Relaxed crystal structures

HfAs2O7 (C2/c), relaxed in r2SCAN:
{"group": "C2/c", "cell": {"a": 8.409, "b": 10.627, "c": 8.879, "beta": 106.24}, "sites": [["Hf", "4e", 0, 0.1553, 0.25], ["As", "8f", 0.1514, 0.1393, 0.6813], ["O", "4e", 0, 0.7855, 0.25], ["O", "8f", 0.0938, 0.1577, 0.4883], ["O", "8f", 0.1625, 0.0109, 0.2352], ["O", "8f", 0.1745, 0.2853, 0.2332]]}

Hf2As4O13 (P21), relaxed in r2SCAN:
{"group": "P2_1", "cell": {"a": 5.4, "b": 13.203, "c": 9.985, "beta": 122.16}, "sites": [["Hf", "2a", 0.1129, 0.153, 0.0692], ["Hf", "2a", 0.9123, 0.8662, 0.4331], ["As", "2a", 0.3279, 0.6948, 0.3497], ["As", "2a", 0.4228, 0.0496, 0.4627], ["As", "2a", 0.6987, 0.3109, 0.1585], ["As", "2a", 0.6298, 0.9879, 0.0654], ["O", "2a", 0.0461, 0.6645, 0.169], ["O", "2a", 0.2101, 0.7632, 0.4459], ["O", "2a", 0.5875, 0.7569, 0.3395], ["O", "2a", 0.2096, 0.1152, 0.295], ["O", "2a", 0.2264, 0.9819, 0.516], ["O", "2a", 0.6452, 0.9732, 0.4403], ["O", "2a", 0.9677, 0.3169, 0.3464], ["O", "2a", 0.7895, 0.244, 0.05], ["O", "2a", 0.3731, 0.282, 0.1289], ["O", "2a", 0.7962, 0.8995, 0.2041], ["O", "2a", 0.8364, 0.0284, -0.0009], ["O", "2a", 0.4857, 0.0788, 0.1182], ["O", "2a", 0.6786, 0.4358, 0.0979]]}

Hf4As8O27 (P1), relaxed in r2SCAN:
{"group": "P1", "cell": {"a": 5.402, "b": 13.305, "c": 10.055, "alpha": 88.86, "beta": 121.58, "gamma": 89.8}, "sites": [["Hf", "1a", 0.131, 0.153, 0.094], ["Hf", "1a", 0.8878, 0.6505, 0.9296], ["Hf", "1a", 0.8881, 0.8478, 0.4216], ["Hf", "1a", 0.1086, 0.3616, 0.5847], ["As", "1a", 0.3206, 0.6798, 0.3473], ["As", "1a", 0.5902, 0.5428, 0.5489], ["As", "1a", 0.7125, 0.1999, 0.6845], ["As", "1a", 0.4, 0.0227, 0.4537], ["As", "1a", 0.714, 0.3097, 0.182], ["As", "1a", 0.621, 0.982, 0.0653], ["As", "1a", 0.2976, 0.8107, 0.8373], ["As", "1a", 0.383, 0.4835, 0.9432], ["O", "1a", 0.0453, 0.656, 0.1669], ["O", "1a", 0.2029, 0.7523, 0.4377], ["O", "1a", 0.5992, 0.7311, 0.3431], ["O", "1a", 0.7825, 0.6153, 0.7049], ["O", "1a", 0.8069, 0.4813, 0.5038], ["O", "1a", 0.3962, 0.4607, 0.584], ["O", "1a", 0.9903, 0.1874, 0.8669], ["O", "1a", 0.8016, 0.2655, 0.5739], ["O", "1a", 0.4107, 0.2439, 0.6698], ["O", "1a", 0.2454, 0.1161, 0.3215], ["O", "1a", 0.1706, 0.9684, 0.4946], ["O", "1a", 0.5696, 0.9397, 0.4067], ["O", "1a", 0.6663, 0.075, 0.6272], ["O", "1a", 0.9849, 0.3201, 0.3648], ["O", "1a", 0.8048, 0.2416, 0.0772], ["O", "1a", 0.4012, 0.2767, 0.1636], ["O", "1a", 0.7696, 0.8864, 0.1939], ["O", "1a", 0.8521, 0.0309, 0.0208], ["O", "1a", 0.4707, 0.0679, 0.1203], ["O", "1a", 0.6802, 0.433, 0.1124], ["O", "1a", 0.0324, 0.8159, 0.6513], ["O", "1a", 0.2011, 0.7447, 0.9449], ["O", "1a", 0.6206, 0.7771, 0.8674], ["O", "1a", 0.2325, 0.3941, 0.8119], ["O", "1a", 0.1613, 0.5256, 0.998], ["O", "1a", 0.5274, 0.5736, 0.8895], ["O", "1a", 0.3299, 0.9357, 0.8936]]}

LuGeO3 (P41212), relaxed in r2SCAN:
{"group": "P4_12_12", "cell": {"a": 6.735, "c": 11.524}, "sites": [["Lu", "8b", 0.8621, 0.3576, 0.1341], ["Ge", "8b", 0.8968, 0.1458, 0.6413], ["O", "8b", 0.0777, 0.9596, 0.6252], ["O", "8b", 0.0604, 0.3312, 0.5794], ["O", "8b", 0.6788, 0.1308, 0.5571]]}

Hf4As8O27 (P1), relaxed in r2SCAN:
{"group": "P1", "cell": {"a": 8.011, "b": 10.714, "c": 8.45, "alpha": 86.27, "beta": 104.4, "gamma": 89.69}, "sites": [["Hf", "1a", 0.235, 0.6, 0.757], ["Hf", "1a", 0.7328, 0.0997, 0.748], ["Hf", "1a", 0.8081, 0.419, 0.2062], ["Hf", "1a", 0.2967, 0.9229, 0.209], ["As", "1a", 0.4564, 0.6264, 0.1756], ["As", "1a", 0.1412, 0.6365, 0.3144], ["As", "1a", 0.6512, 0.1353, 0.2956], ["As", "1a", 0.9208, 0.1146, 0.1788], ["As", "1a", 0.5899, 0.3987, 0.7825], ["As", "1a", 0.9071, 0.38, 0.6486], ["As", "1a", 0.399, 0.882, 0.6488], ["As", "1a", 0.0851, 0.896, 0.7913], ["O", "1a", 0.1244, 0.779, 0.2201], ["O", "1a", 0.3488, 0.5689, 0.0016], ["O", "1a", 0.6509, 0.5613, 0.247], ["O", "1a", 0.1295, 0.6374, 0.5076], ["O", "1a", 0.002, 0.5419, 0.2043], ["O", "1a", 0.4574, 0.7824, 0.1642], ["O", "1a", 0.9531, 0.2696, 0.1661], ["O", "1a", 0.6608, 0.125, 0.4961], ["O", "1a", 0.4847, 0.0515, 0.1995], ["O", "1a", 0.8329, 0.063, 0.9939], ["O", "1a", 0.1098, 1.0398, 0.2612], ["O", "1a", 0.623, 0.2865, 0.2253], ["O", "1a", 0.3482, 0.5772, 0.3244], ["O", "1a", 0.9159, 0.2372, 0.7412], ["O", "1a", 0.6998, 0.4492, -0.04], ["O", "1a", 0.3994, 0.4685, 0.7093], ["O", "1a", 0.9177, 0.3813, 0.4553], ["O", "1a", 0.0513, 0.4703, 0.7608], ["O", "1a", 0.7037, 0.4462, 0.6382], ["O", "1a", 0.5753, 0.2436, 0.7844], ["O", "1a", 0.081, 0.7407, 0.806], ["O", "1a", 0.4062, 0.884, 0.4544], ["O", "1a", 0.5401, 0.9776, 0.7535], ["O", "1a", 0.1895, 0.9564, -0.036], ["O", "1a", 0.8917, -0.041, 0.7114], ["O", "1a", 0.1944, 0.9429, 0.643], ["O", "1a", 0.4151, 0.739, 0.7411]]}

LuSiO3 (P41212), relaxed in r2SCAN:
{"group": "P4_12_12", "cell": {"a": 6.599, "c": 11.248}, "sites": [["Lu", "8b", 0.8653, 0.3546, 0.1314], ["Si", "8b", 0.9015, 0.1459, 0.6413], ["O", "8b", 0.0697, 0.9657, 0.6277], ["O", "8b", 0.0531, 0.3278, 0.5837], ["O", "8b", 0.6928, 0.1338, 0.5628]]}

Hf4As8O27 (P1), relaxed in r2SCAN:
{"group": "P1", "cell": {"a": 8.573, "b": 8.466, "c": 8.588, "alpha": 88.86, "beta": 91.04, "gamma": 91.04}, "sites": [["Hf", "1a", 0, 0, 0], ["Hf", "1a", 0.5006, -0.0202, 0.5059], ["Hf", "1a", -0.0141, 0.487, 0.5359], ["Hf", "1a", 0.5021, 0.4658, 0.0329], ["As", "1a", 0.3958, 0.4004, 0.4383], ["As", "1a", 0.5775, 0.5651, 0.6163], ["As", "1a", 0.1057, 0.6037, 0.9291], ["As", "1a", 0.8982, 0.3734, 0.1442], ["As", "1a", 0.6065, 0.8659, 0.1118], ["As", "1a", 0.3887, 0.0841, 0.8952], ["As", "1a", 0.8875, 0.0907, 0.6215], ["As", "1a", 0.1046, 0.8833, 0.4033], ["O", "1a", 0.4303, 0.2057, 0.433], ["O", "1a", 0.412, 0.4737, 0.2562], ["O", "1a", 0.2194, 0.4372, 0.5101], ["O", "1a", 0.5436, 0.76, 0.6123], ["O", "1a", 0.5646, 0.4927, 0.7996], ["O", "1a", 0.7535, 0.5383, 0.5417], ["O", "1a", 0.1103, 0.7965, 0.9493], ["O", "1a", 0.0307, 0.5607, 0.7563], ["O", "1a", 0.2785, 0.5246, 0.9628], ["O", "1a", 0.9837, 0.2352, 0.044], ["O", "1a", 0.9484, 0.3686, 0.3312], ["O", "1a", 0.7075, 0.3717, 0.1163], ["O", "1a", 0.9727, 0.5529, 0.0734], ["O", "1a", 0.6163, 0.6747, 0.0789], ["O", "1a", 0.5525, 0.9073, 0.2894], ["O", "1a", 0.7739, 0.9573, 0.0722], ["O", "1a", 0.4577, 0.2313, 1.0016], ["O", "1a", 0.4677, 0.0744, 0.7213], ["O", "1a", 0.1962, 0.0876, 0.8858], ["O", "1a", 0.4468, 0.9118, -0.0086], ["O", "1a", 0.9249, 0.2801, 0.6514], ["O", "1a", 0.8835, -0.0109, 0.7884], ["O", "1a", 0.7313, 0.0516, 0.5117], ["O", "1a", 0.0081, 0.7147, 0.4376], ["O", "1a", 0.0789, 0.9533, 0.2231], ["O", "1a", 0.2898, 0.8713, 0.4582], ["O", "1a", 0.0502, 0.0354, 0.5214]]}

Hf4As8O27 (P21), relaxed in r2SCAN:
{"group": "P2_1", "cell": {"a": 5.413, "b": 13.232, "c": 20.217, "beta": 121.78}, "sites": [["Hf", "2a", 0.1234, 0.1477, 0.2898], ["Hf", "2a", 0.1204, 0.153, 0.7944], ["Hf", "2a", 0.8767, 0.8465, 0.4564], ["Hf", "2a", 0.9032, 0.8612, 0.9618], ["As", "2a", 0.3156, 0.6872, 0.9198], ["As", "2a", 0.4335, 0.0432, 0.9843], ["As", "2a", 0.2885, 0.6881, 0.4107], ["As", "2a", 0.3859, 0.0211, 0.4675], ["As", "2a", 0.7086, 0.3092, 0.335], ["As", "2a", 0.6194, 0.976, 0.2815], ["As", "2a", 0.7064, 0.3099, 0.8384], ["As", "2a", 0.6175, 0.9849, 0.7814], ["O", "2a", 0.0543, 0.6558, 0.8289], ["O", "2a", 0.1749, 0.7505, 0.964], ["O", "2a", 0.5701, 0.7564, 0.9177], ["O", "2a", 0.2146, 0.112, 0.9043], ["O", "2a", 0.2415, 0.9676, 1.0072], ["O", "2a", 0.6586, 0.9747, 0.969], ["O", "2a", 0.0154, 0.6806, 0.3191], ["O", "2a", 0.1972, 0.7564, 0.4636], ["O", "2a", 0.605, 0.722, 0.4224], ["O", "2a", 0.2656, 0.119, 0.4066], ["O", "2a", 0.1346, 0.975, 0.4831], ["O", "2a", 0.5358, 0.9309, 0.4428], ["O", "2a", 0.329, 0.5634, 0.4428], ["O", "2a", 0.9647, 0.3199, 0.4283], ["O", "2a", 0.8124, 0.2397, 0.2853], ["O", "2a", 0.3839, 0.2754, 0.3178], ["O", "2a", 0.7347, 0.8765, 0.3404], ["O", "2a", 0.8734, 0.0187, 0.2661], ["O", "2a", 0.4769, 0.0675, 0.3073], ["O", "2a", 0.6785, 0.4324, 0.3013], ["O", "2a", 0.9832, 0.3164, 0.9294], ["O", "2a", 0.7941, 0.244, 0.7839], ["O", "2a", 0.3946, 0.2771, 0.8301], ["O", "2a", 0.7845, 0.8957, 0.849], ["O", "2a", 0.8313, 0.0319, 0.753], ["O", "2a", 0.4658, 0.0709, 0.8087], ["O", "2a", 0.6681, 0.4357, 0.8083]]}
